Relaxed structures from a DFT study of Sb on Nb's site in Nb (Im-3m)

They can include metastable forms and reference structures, such as a clean host or a free molecule. Learned potentials proposed many of the starting structures, and made any amorphous part.

A periodic cell (Nb215Sb), relaxed in r2SCAN:
216
Lattice="-9.9131 9.9131 9.9131 9.9131 -9.9131 9.9131 9.9131 9.9131 -9.9131" pbc="T T T"
Nb 8.22 8.22 -8.22
Nb 6.584 6.584 -6.584
Nb 9.913 6.602 -6.602
Nb 6.602 9.913 -6.602
Nb 4.957 4.957 -4.957
Nb 8.263 4.955 -4.955
Nb 11.563 4.955 -4.955
Nb 4.955 8.263 -4.955
Nb 8.266 8.266 -4.963
Nb 4.955 11.563 -4.955
Nb 3.329 3.329 -3.329
Nb 6.614 3.301 -3.301
Nb 9.913 3.303 -3.303
Nb 13.213 3.301 -3.301
Nb 3.301 6.614 -3.301
Nb 6.613 6.613 -3.3
Nb 9.913 6.609 -3.303
Nb 3.303 9.913 -3.303
Nb 6.609 9.913 -3.303
Nb 3.301 13.213 -3.301
Nb 1.693 1.693 -1.693
Nb 8.258 1.653 -1.653
Nb 11.568 1.653 -1.653
Nb 8.262 4.957 -1.651
Nb 11.564 4.957 -1.651
Nb 1.653 8.258 -1.653
Nb 4.957 8.262 -1.651
Nb 8.261 8.261 -1.655
Nb 1.653 11.568 -1.653
Nb 4.957 11.564 -1.651
Nb 4.95 1.647 -1.647
Nb 14.876 1.647 -1.647
Nb 1.647 4.95 -1.647
Nb 4.958 4.958 -1.65
Nb 1.647 14.876 -1.647
Sb 0 0 0
Nb 3.289 0 0
Nb 6.619 0 0
Nb 9.913 0 0
Nb 13.208 0 0
Nb 16.537 0 0
Nb 0 3.289 0
Nb 3.311 3.311 0
Nb 6.61 3.304 0
Nb 9.913 3.305 0
Nb 13.216 3.304 0
Nb 0 6.619 0
Nb 3.304 6.61 0
Nb 6.61 6.61 0
Nb 9.913 6.608 0
Nb 0 9.913 0
Nb 3.305 9.913 0
Nb 6.608 9.913 0
Nb 0 13.208 0
Nb 3.304 13.216 0
Nb 0 16.537 0
Nb 4.95 -1.647 1.647
Nb 14.876 -1.647 1.647
Nb 4.95 1.647 1.647
Nb 14.876 1.647 1.647
Nb -1.647 4.95 1.647
Nb 1.647 4.95 1.647
Nb 4.958 4.958 1.65
Nb -1.647 14.876 1.647
Nb 1.647 14.876 1.647
Nb 1.693 -1.693 1.693
Nb 8.258 -1.653 1.653
Nb 11.568 -1.653 1.653
Nb -1.693 1.693 1.693
Nb 1.693 1.693 1.693
Nb 8.258 1.653 1.653
Nb 11.568 1.653 1.653
Nb 8.262 4.957 1.651
Nb 11.564 4.957 1.651
Nb -1.653 8.258 1.653
Nb 1.653 8.258 1.653
Nb 4.957 8.262 1.651
Nb 8.261 8.261 1.655
Nb -1.653 11.568 1.653
Nb 1.653 11.568 1.653
Nb 4.957 11.564 1.651
Nb 3.329 -3.329 3.329
Nb 6.614 -3.301 3.301
Nb 9.913 -3.303 3.303
Nb 13.213 -3.301 3.301
Nb 0 0 3.289
Nb 3.311 0 3.311
Nb 6.61 0 3.304
Nb 9.913 0 3.305
Nb 13.216 0 3.304
Nb -3.329 3.329 3.329
Nb 0 3.311 3.311
Nb 3.329 3.329 3.329
Nb 6.614 3.301 3.301
Nb 9.913 3.303 3.303
Nb 13.213 3.301 3.301
Nb -3.301 6.614 3.301
Nb 0 6.61 3.304
Nb 3.301 6.614 3.301
Nb 6.613 6.613 3.3
Nb 9.913 6.609 3.303
Nb -3.303 9.913 3.303
Nb 0 9.913 3.305
Nb 3.303 9.913 3.303
Nb 6.609 9.913 3.303
Nb -3.301 13.213 3.301
Nb 0 13.216 3.304
Nb 3.301 13.213 3.301
Nb 4.957 -4.957 4.957
Nb 8.263 -4.955 4.955
Nb 11.563 -4.955 4.955
Nb 8.262 -1.651 4.957
Nb 11.564 -1.651 4.957
Nb 1.647 -1.647 4.95
Nb 4.958 -1.65 4.958
Nb -1.647 1.647 4.95
Nb 1.647 1.647 4.95
Nb 4.958 1.65 4.958
Nb 8.262 1.651 4.957
Nb 11.564 1.651 4.957
Nb -4.957 4.957 4.957
Nb -1.65 4.958 4.958
Nb 1.65 4.958 4.958
Nb 4.957 4.957 4.957
Nb 8.263 4.955 4.955
Nb 11.563 4.955 4.955
Nb -4.955 8.263 4.955
Nb -1.651 8.262 4.957
Nb 1.651 8.262 4.957
Nb 4.955 8.263 4.955
Nb 8.266 8.266 4.963
Nb -4.955 11.563 4.955
Nb -1.651 11.564 4.957
Nb 1.651 11.564 4.957
Nb 4.955 11.563 4.955
Nb 6.584 -6.584 6.584
Nb 9.913 -6.602 6.602
Nb 3.301 -3.301 6.614
Nb 6.613 -3.3 6.613
Nb 9.913 -3.303 6.609
Nb 0 0 6.619
Nb 3.304 0 6.61
Nb 6.61 0 6.61
Nb 9.913 0 6.608
Nb -3.301 3.301 6.614
Nb 0 3.304 6.61
Nb 3.301 3.301 6.614
Nb 6.613 3.3 6.613
Nb 9.913 3.303 6.609
Nb -6.584 6.584 6.584
Nb -3.3 6.613 6.613
Nb 0 6.61 6.61
Nb 3.3 6.613 6.613
Nb 6.584 6.584 6.584
Nb 9.913 6.602 6.602
Nb -6.602 9.913 6.602
Nb -3.303 9.913 6.609
Nb 0 9.913 6.608
Nb 3.303 9.913 6.609
Nb 6.602 9.913 6.602
Nb 8.22 -8.22 8.22
Nb -8.22 8.22 8.22
Nb 8.22 8.22 8.22
Nb 4.955 -4.955 8.263
Nb 8.266 -4.963 8.266
Nb 1.653 -1.653 8.258
Nb 4.957 -1.651 8.262
Nb 8.261 -1.655 8.261
Nb -1.653 1.653 8.258
Nb 1.653 1.653 8.258
Nb 4.957 1.651 8.262
Nb 8.261 1.655 8.261
Nb -4.955 4.955 8.263
Nb -1.651 4.957 8.262
Nb 1.651 4.957 8.262
Nb 4.955 4.955 8.263
Nb 8.266 4.963 8.266
Nb -4.963 8.266 8.266
Nb -1.655 8.261 8.261
Nb 1.655 8.261 8.261
Nb 4.963 8.266 8.266
Nb 6.602 -6.602 9.913
Nb 3.303 -3.303 9.913
Nb 6.609 -3.303 9.913
Nb 0 0 9.913
Nb 3.305 0 9.913
Nb 6.608 0 9.913
Nb -3.303 3.303 9.913
Nb 0 3.305 9.913
Nb 3.303 3.303 9.913
Nb 6.609 3.303 9.913
Nb -6.602 6.602 9.913
Nb -3.303 6.609 9.913
Nb 0 6.608 9.913
Nb 3.303 6.609 9.913
Nb 6.602 6.602 9.913
Nb 4.955 -4.955 11.563
Nb 1.653 -1.653 11.568
Nb 4.957 -1.651 11.564
Nb -1.653 1.653 11.568
Nb 1.653 1.653 11.568
Nb 4.957 1.651 11.564
Nb -4.955 4.955 11.563
Nb -1.651 4.957 11.564
Nb 1.651 4.957 11.564
Nb 4.955 4.955 11.563
Nb 3.301 -3.301 13.213
Nb 0 0 13.208
Nb 3.304 0 13.216
Nb -3.301 3.301 13.213
Nb 0 3.304 13.216
Nb 3.301 3.301 13.213
Nb 1.647 -1.647 14.876
Nb -1.647 1.647 14.876
Nb 1.647 1.647 14.876
Nb 0 0 16.537
